Relaxed crystal structures

Ag2CdSiTe3S (Cm), relaxed in r2SCAN+rVV10:
{"group": "Cm", "cell": {"a": 8.512, "b": 8.705, "c": 7.389, "beta": 124}, "sites": [["Ag", "4b", 0, 0.221, 0], ["Cd", "2a", 0.5042, 0, 0.465], ["Si", "2a", 0.0198, 0, 0.4628], ["Te", "2a", 0.6597, 0, 0.2077], ["Te", "4b", 0.1175, 0.2275, 0.7153], ["S", "2a", 0.1288, 0, 0.2621]]}

Ge2TeS (R3m), relaxed in r2SCAN+rVV10:
{"group": "R3m", "cell": {"a": 3.974, "c": 20.853}, "sites": [["Te", "3a", 0, 0, 0], ["Ge", "3a", 0, 0, 0.741], ["S", "3a", 0, 0, 0.505], ["Ge", "3a", 0, 0, 0.2265]]}

Ge4Te3S (R3m), relaxed in r2SCAN+rVV10:
{"group": "R3m", "cell": {"a": 8.195, "c": 10.746}, "sites": [["S", "3a", 0, 0, 0.02], ["Te", "9b", 0.5006, 0.4994, -0.0071], ["Ge", "3a", 0, 0, 0.4626], ["Ge", "9b", 0.5154, 0.4846, 0.4652]]}

SnGeTeS (R3m), relaxed in r2SCAN+rVV10:
{"group": "R3m", "cell": {"a": 4.12, "c": 21.436}, "sites": [["Te", "3a", 0, 0, 0], ["Ge", "3a", 0, 0, 0.7364], ["S", "3a", 0, 0, 0.4934], ["Sn", "3a", 0, 0, 0.2211]]}

Pb3GeTe3S (R3m), relaxed in r2SCAN+rVV10:
{"group": "R3m", "cell": {"a": 8.875, "c": 11.308}, "sites": [["S", "3a", 0, 0, 0.015], ["Te", "9b", 0.4919, 0.5081, 0.005], ["Ge", "3a", 0, 0, 0.4617], ["Pb", "9b", 0.5122, 0.4878, 0.4783]]}

Sb2TeS2 (R-3m), relaxed in r2SCAN+rVV10:
{"group": "R-3m", "cell": {"a": 4.026, "c": 28.829}, "sites": [["Te", "3a", 0, 0, 0], ["Sb", "6c", 0, 0, 0.4063], ["S", "6c", 0, 0, 0.2137]]}

Sb2Te2S (R3m), relaxed in r2SCAN+rVV10:
{"group": "R3m", "cell": {"a": 4.157, "c": 29.738}, "sites": [["Te", "3a", 0, 0, 0], ["Sb", "3a", 0, 0, 0.4003], ["S", "3a", 0, 0, 0.7768], ["Sb", "3a", 0, 0, 0.5962], ["Te", "3a", 0, 0, 0.2041]]}

Ge13Te10S3 (R3), relaxed in r2SCAN+rVV10:
{"group": "R3", "cell": {"a": 14.678, "c": 10.863}, "sites": [["Te", "3a", 0, 0, 0], ["S", "9b", 0.2279, 0.9207, 0.0153], ["Te", "9b", 0.4606, 0.8471, -0.0043], ["Te", "9b", 0.9213, 0.6942, -0.0114], ["Te", "9b", 0.6136, 0.4612, -0.0061], ["Ge", "3a", 0, 0, 0.465], ["Ge", "9b", 0.2385, 0.9352, 0.4608], ["Ge", "9b", 0.4646, 0.8491, 0.4613], ["Ge", "9b", 0.9117, 0.6859, 0.4585], ["Ge", "9b", 0.6265, 0.476, 0.4605]]}

Sn13Te10S3 (R3), relaxed in r2SCAN+rVV10:
{"group": "R3", "cell": {"a": 15.754, "c": 11.064}, "sites": [["Te", "3a", 0, 0, 0], ["S", "9b", 0.2279, 0.9228, 0.0041], ["Te", "9b", 0.4597, 0.8474, -0.0096], ["Te", "9b", 0.9196, 0.6896, -0.0184], ["Te", "9b", 0.611, 0.4579, -0.0074], ["Sn", "3a", 0, 0, 0.4754], ["Sn", "9b", 0.2389, 0.9346, 0.4697], ["Sn", "9b", 0.4616, 0.8504, 0.4774], ["Sn", "9b", 0.913, 0.6867, 0.4645], ["Sn", "9b", 0.6239, 0.4772, 0.4675]]}

Sn6Ge7Te10S3 (R3), relaxed in r2SCAN+rVV10:
{"group": "R3", "cell": {"a": 15.172, "c": 10.967}, "sites": [["Te", "3a", 0, 0, 0], ["S", "9b", 0.2242, 0.9127, 0.0217], ["Te", "9b", 0.4642, 0.8446, 0.0096], ["Te", "9b", 0.9267, 0.6894, 0.0001], ["Te", "9b", 0.6142, 0.4551, 0.0066], ["Ge", "3a", 0, 0, 0.4753], ["Sn", "9b", 0.2388, 0.9327, 0.4839], ["Ge", "9b", 0.4653, 0.8484, 0.4737], ["Ge", "9b", 0.9102, 0.687, 0.4698], ["Sn", "9b", 0.6227, 0.4735, 0.4791]]}

CdSn12Te10S3 (R3), relaxed in r2SCAN:
{"group": "R3", "cell": {"a": 15.761, "c": 11.3}, "sites": [["Te", "3a", 0, 0, 0], ["S", "9b", 0.2288, 0.9229, 0.0112], ["Te", "9b", 0.4579, 0.8477, -0.0056], ["Te", "9b", 0.9222, 0.6914, -0.0174], ["Te", "9b", 0.6149, 0.4561, -0.0154], ["Cd", "3a", 0, 0, 0.4616], ["Sn", "9b", 0.2422, 0.9352, 0.4635], ["Sn", "9b", 0.4647, 0.8493, 0.468], ["Sn", "9b", 0.9156, 0.6885, 0.4646], ["Sn", "9b", 0.6249, 0.476, 0.4668]]}

Pb3Ge10Te10S3 (R3), relaxed in r2SCAN+rVV10:
{"group": "R3", "cell": {"a": 15.069, "c": 10.963}, "sites": [["Te", "3a", 0, 0, 0], ["S", "9b", 0.2087, 0.9155, 0.0098], ["Te", "9b", 0.4678, 0.8432, -0.0076], ["Te", "9b", 0.9185, 0.6953, -0.0004], ["Te", "9b", 0.6117, 0.4499, -0.0008], ["Ge", "3a", 0, 0, 0.4575], ["Pb", "9b", 0.2389, 0.9346, 0.4736], ["Ge", "9b", 0.4603, 0.8499, 0.4694], ["Ge", "9b", 0.908, 0.6799, 0.4576], ["Ge", "9b", 0.6336, 0.474, 0.4629]]}
